Relaxed structures: Au(001) on MoN(10−11) (δ-MoN structure)

The metal film is strained to fit the substrate, and the learned potential PET-MAD placed it. DFT then relaxed the substrate's upper half and the film's two nearest planes, with the rest of the film rigid.

The strained film alone (40 Au atoms), relaxed in r2SCAN+rVV10:
40
Lattice="-2.0401 5.3475 0 -14.0164 -5.3475 0 0 0 29.3727" pbc="T T F"
Au -14.797 -2.614 17.63
Au -11.906 -1.507 17.611
Au -9.151 -0.449 17.625
Au -15.798 0.067 17.639
Au -6.367 0.607 17.618
Au -12.934 1.164 17.614
Au -3.564 1.675 17.621
Au -10.174 2.224 17.627
Au -7.383 3.283 17.619
Au -4.573 4.353 17.627
Au -12.844 -3.393 19.586
Au -10.051 -2.332 19.638
Au -7.245 -1.26 19.621
Au -13.864 -0.722 19.586
Au -4.442 -0.191 19.616
Au -11.071 0.342 19.638
Au -1.633 0.879 19.629
Au -8.265 1.415 19.621
Au -5.462 2.483 19.616
Au -2.653 3.553 19.629
Au -14.758 -2.596 21.639
Au -11.954 -1.526 21.639
Au -9.151 -0.457 21.639
Au -15.778 0.078 21.639
Au -6.348 0.613 21.639
Au -12.974 1.148 21.639
Au -3.544 1.682 21.639
Au -10.171 2.217 21.639
Au -7.368 3.287 21.639
Au -4.565 4.356 21.639
Au -12.846 -3.398 23.689
Au -10.043 -2.328 23.689
Au -7.239 -1.259 23.689
Au -13.866 -0.724 23.689
Au -4.436 -0.189 23.689
Au -11.063 0.346 23.689
Au -1.633 0.88 23.689
Au -8.259 1.415 23.689
Au -5.456 2.485 23.689
Au -2.653 3.554 23.689

The substrate's slab alone (48 Mo and 48 N atoms), relaxed in r2SCAN+rVV10:
96
Lattice="-2.0401 5.3475 0 -14.0164 -5.3475 0 0 0 29.3727" pbc="T T F"
N -11.019 -1.142 5.5
N -12.053 1.526 5.52
N -4.025 1.526 5.52
N -5.031 4.206 5.5
Mo -9.969 2.321 5.948
Mo -1.941 2.321 5.948
Mo -11.844 -2.978 5.959
N -13.986 -2.271 6.036
N -5.957 -2.271 6.036
Mo -8.965 -0.358 5.964
Mo -0.937 -0.358 5.964
Mo -12.859 -0.323 5.96
Mo -4.831 -0.323 5.96
N -14.994 0.403 6.04
N -6.966 0.403 6.04
Mo -5.856 2.369 5.959
N -8.989 -1.918 7.401
N -10.025 0.79 7.403
N -1.997 0.79 7.403
N -3.001 3.429 7.401
Mo -14.017 -3.837 7.502
Mo -15.05 -1.127 7.509
Mo -7.021 -1.127 7.509
Mo -8.029 1.51 7.502
Mo -10.037 -3.823 7.6
Mo -11.061 -1.164 7.582
Mo -4.049 1.525 7.6
Mo -5.073 4.184 7.582
N -11.995 -3.05 8.037
N -13.012 -0.368 8.037
N -4.983 -0.368 8.037
N -6.006 2.297 8.037
N -14.793 -2.587 9.15
N -8.805 2.761 9.15
N -13.87 -5.287 9.165
N -7.881 0.061 9.165
Mo -8.772 -1.941 9.602
Mo -13.848 0.828 9.644
Mo -5.819 0.828 9.644
Mo -9.876 0.952 9.602
Mo -1.848 0.952 9.602
Mo -2.784 3.406 9.602
Mo -12.786 -1.815 9.653
Mo -4.758 -1.815 9.653
N -10.764 -1.044 9.768
N -2.736 -1.044 9.768
N -9.87 -3.766 9.885
N -3.882 1.582 9.885
N -12.875 -3.374 11.139
N -13.938 -0.739 11.131
N -5.91 -0.739 11.131
N -6.887 1.973 11.139
Mo -13.946 -5.257 11.298
Mo -14.909 -2.703 11.314
Mo -10.913 -2.551 11.313
Mo -11.898 -0.024 11.308
Mo -3.87 -0.024 11.308
Mo -7.958 0.09 11.298
Mo -8.921 2.644 11.314
Mo -4.925 2.797 11.313
N -8.848 -1.857 11.769
N -9.934 0.804 11.78
N -1.906 0.804 11.78
N -2.86 3.491 11.769
N -11.736 -1.42 12.941
N -12.73 1.265 12.884
N -4.702 1.265 12.884
N -5.748 3.928 12.941
Mo -12.646 -3.34 13.354
Mo -9.701 -0.651 13.429
Mo -13.695 -0.595 13.351
Mo -5.667 -0.595 13.351
Mo -6.657 2.008 13.354
Mo -3.713 4.696 13.429
N -13.716 -5.228 13.52
N -14.711 -2.568 13.525
N -7.728 0.119 13.52
Mo -10.717 2.034 13.453
Mo -2.688 2.034 13.453
N -8.723 2.78 13.525
N -9.744 -2.186 14.897
N -10.759 0.476 14.902
N -2.731 0.476 14.902
N -3.756 3.161 14.897
Mo -11.885 -1.474 14.987
Mo -7.749 -1.439 14.967
Mo -12.907 1.189 14.987
Mo -8.776 1.247 14.981
Mo -4.879 1.189 14.987
Mo -0.748 1.247 14.981
Mo -5.897 3.874 14.987
Mo -1.761 3.908 14.967
N -12.699 -3.326 15.436
N -13.729 -0.646 15.433
N -5.7 -0.646 15.433
N -6.711 2.022 15.436

The strained film alone (40 Au atoms), relaxed in r2SCAN+rVV10:
40
Lattice="-2.0401 5.3475 0 -14.0164 -5.3475 0 0 0 29.3727" pbc="T T F"
Au -12.032 -3.9 17.649
Au -9.229 -2.831 17.649
Au -6.426 -1.762 17.649
Au -13.053 -1.227 17.649
Au -3.623 -0.692 17.649
Au -10.249 -0.157 17.649
Au -0.819 0.378 17.649
Au -7.446 0.912 17.649
Au -4.643 1.982 17.649
Au -1.84 3.051 17.649
Au -13.942 -3.096 19.642
Au -11.138 -2.027 19.642
Au -8.335 -0.957 19.642
Au -14.962 -0.423 19.642
Au -5.532 0.112 19.642
Au -12.158 0.647 19.642
Au -2.729 1.181 19.642
Au -9.355 1.716 19.642
Au -6.552 2.786 19.642
Au -3.749 3.855 19.642
Au -12.025 -3.894 21.655
Au -9.222 -2.825 21.655
Au -6.419 -1.756 21.655
Au -13.045 -1.221 21.655
Au -3.615 -0.686 21.655
Au -10.242 -0.151 21.655
Au -0.812 0.383 21.655
Au -7.439 0.918 21.655
Au -4.635 1.988 21.655
Au -1.832 3.057 21.655
Au -13.937 -3.092 23.705
Au -11.134 -2.023 23.705
Au -8.33 -0.953 23.705
Au -14.957 -0.419 23.705
Au -5.527 0.116 23.705
Au -12.154 0.651 23.705
Au -2.724 1.186 23.705
Au -9.35 1.72 23.705
Au -6.547 2.79 23.705
Au -3.744 3.859 23.705
